Relaxed structures: P6/mmm LaGa2(0001) on Im-3m W(110)

3 cells of LaGa2(0001) on 7 of W(110), with [11-20] along [1-10]; the film is strained by +4.3% and −0.7% in the plane and −1.8% along its normal. The learned potential PET-MAD placed the film on the substrate, for up to three pairs of terminations. DFT then relaxed up to 6 Å on each side of the interface, with the rest of the substrate held and the rest of the film rigid, and the same atoms of each slab alone.

The strained slab of P6/mmm LaGa2(0001) alone (18 Ga and 9 La atoms), relaxed in r2SCAN+rVV10:
27
Lattice="-3.6475 2.5792 0 -8.2069 -7.7376 0 0 0 24" pbc="T T F"
Ga -7.369 -4.684 6.756
Ga -9.893 -4.388 6.756
Ga -3.417 -2.965 6.757
Ga -5.941 -2.668 6.756
Ga -1.99 -0.949 6.757
Ga -3.113 1.334 6.756
La -8.782 -6.685 8.6
La -8.479 -2.386 8.6
La -4.527 -0.667 8.601
Ga -7.37 -4.685 10.879
Ga -9.893 -4.387 10.877
Ga -3.419 -2.966 10.879
Ga -5.942 -2.668 10.877
Ga -1.99 -0.948 10.877
Ga -3.115 1.333 10.879
La -8.777 -6.684 12.972
La -8.474 -2.385 12.972
La -4.522 -0.666 12.972
Ga -7.37 -4.689 15.268
Ga -9.892 -4.389 15.267
Ga -3.418 -2.97 15.268
Ga -5.941 -2.67 15.267
Ga -1.989 -0.95 15.267
Ga -3.114 1.329 15.268
La -8.785 -6.684 17.127
La -8.481 -2.385 17.127
La -4.529 -0.665 17.127

The interface (18 Ga, 9 La and 42 W atoms), relaxed in r2SCAN+rVV10:
69
Lattice="-3.6475 2.5792 0 -8.2069 -7.7376 0 0 0 38.4" pbc="T T F"
W -10.03 -6.445 7.099
W -7.294 -6.445 7.099
W -8.206 -3.866 7.099
W -5.47 -3.866 7.099
W -6.382 -1.287 7.099
W -3.647 -1.287 7.099
W -4.559 1.292 7.099
W -8.206 -7.736 9.251
W -9.118 -5.157 9.251
W -6.382 -5.157 9.251
W -7.294 -2.578 9.251
W -4.558 -2.578 9.251
W -5.47 0.001 9.251
W -2.734 0.001 9.251
W -7.295 -6.448 11.479
W -8.207 -3.869 11.479
W -5.471 -3.869 11.479
W -6.383 -1.29 11.479
W -3.648 -1.29 11.479
W -4.559 1.29 11.479
W -1.824 1.29 11.479
W -8.205 -7.736 13.718
W -9.119 -5.157 13.72
W -6.383 -5.158 13.714
W -7.294 -2.579 13.72
W -4.561 -2.58 13.718
W -5.471 0.002 13.714
W -2.735 -0.001 13.714
W -3.644 -1.283 15.948
W -4.562 1.285 15.948
W -7.303 -6.456 15.955
W -10.025 -6.44 15.969
W -8.207 -3.868 15.95
W -5.463 -3.859 15.956
W -6.388 -1.296 15.97
W -6.382 -5.157 18.057
W -5.457 0.024 18.115
W -2.748 -0.021 18.116
W -8.198 -7.727 18.197
W -9.112 -5.155 18.196
W -7.301 -2.578 18.198
W -4.567 -2.586 18.199
La -6.383 -5.138 20.924
La -6.091 -0.859 20.907
La -2.119 0.896 20.909
Ga -7.803 -7.141 23.134
Ga -8.926 -4.863 23.056
Ga -4.962 -3.134 23.129
Ga -7.486 -2.833 23.062
Ga -3.54 -1.117 23.143
Ga -4.666 1.159 23.135
La -6.383 -5.138 25.3
La -6.082 -0.842 25.329
La -2.122 0.886 25.33
Ga -7.796 -7.137 27.511
Ga -8.92 -4.856 27.512
Ga -4.969 -3.136 27.512
Ga -7.492 -2.838 27.511
Ga -3.54 -1.119 27.511
Ga -4.665 1.163 27.512
La -6.377 -5.134 29.666
La -6.073 -0.836 29.666
La -2.121 0.884 29.666
Ga -7.796 -7.143 31.478
Ga -8.918 -4.862 31.481
Ga -4.967 -3.143 31.481
Ga -7.493 -2.844 31.478
Ga -3.541 -1.125 31.478
Ga -4.663 1.156 31.481

The strained slab of P6/mmm LaGa2(0001) alone (18 Ga and 9 La atoms), relaxed in r2SCAN+rVV10:
27
Lattice="-3.6475 2.5792 0 -8.2069 -7.7376 0 0 0 24" pbc="T T F"
La -6.375 -5.125 6.803
La -6.07 -0.825 6.804
La -2.12 0.893 6.803
Ga -8.912 -4.84 8.7
Ga -4.962 -3.121 8.7
Ga -4.657 1.178 8.704
Ga -7.785 -7.118 8.784
Ga -7.481 -2.82 8.788
Ga -3.53 -1.1 8.783
La -6.371 -5.113 11.015
La -6.067 -0.814 11.015
La -2.116 0.905 11.015
Ga -7.785 -7.114 13.147
Ga -8.91 -4.833 13.149
Ga -4.958 -3.114 13.149
Ga -7.481 -2.815 13.147
Ga -3.53 -1.096 13.147
Ga -4.654 1.185 13.149
La -6.366 -5.112 15.303
La -6.062 -0.813 15.303
La -2.111 0.906 15.303
Ga -7.786 -7.12 17.114
Ga -8.908 -4.84 17.118
Ga -4.956 -3.12 17.118
Ga -7.482 -2.821 17.114
Ga -3.53 -1.102 17.114
Ga -4.652 1.179 17.118
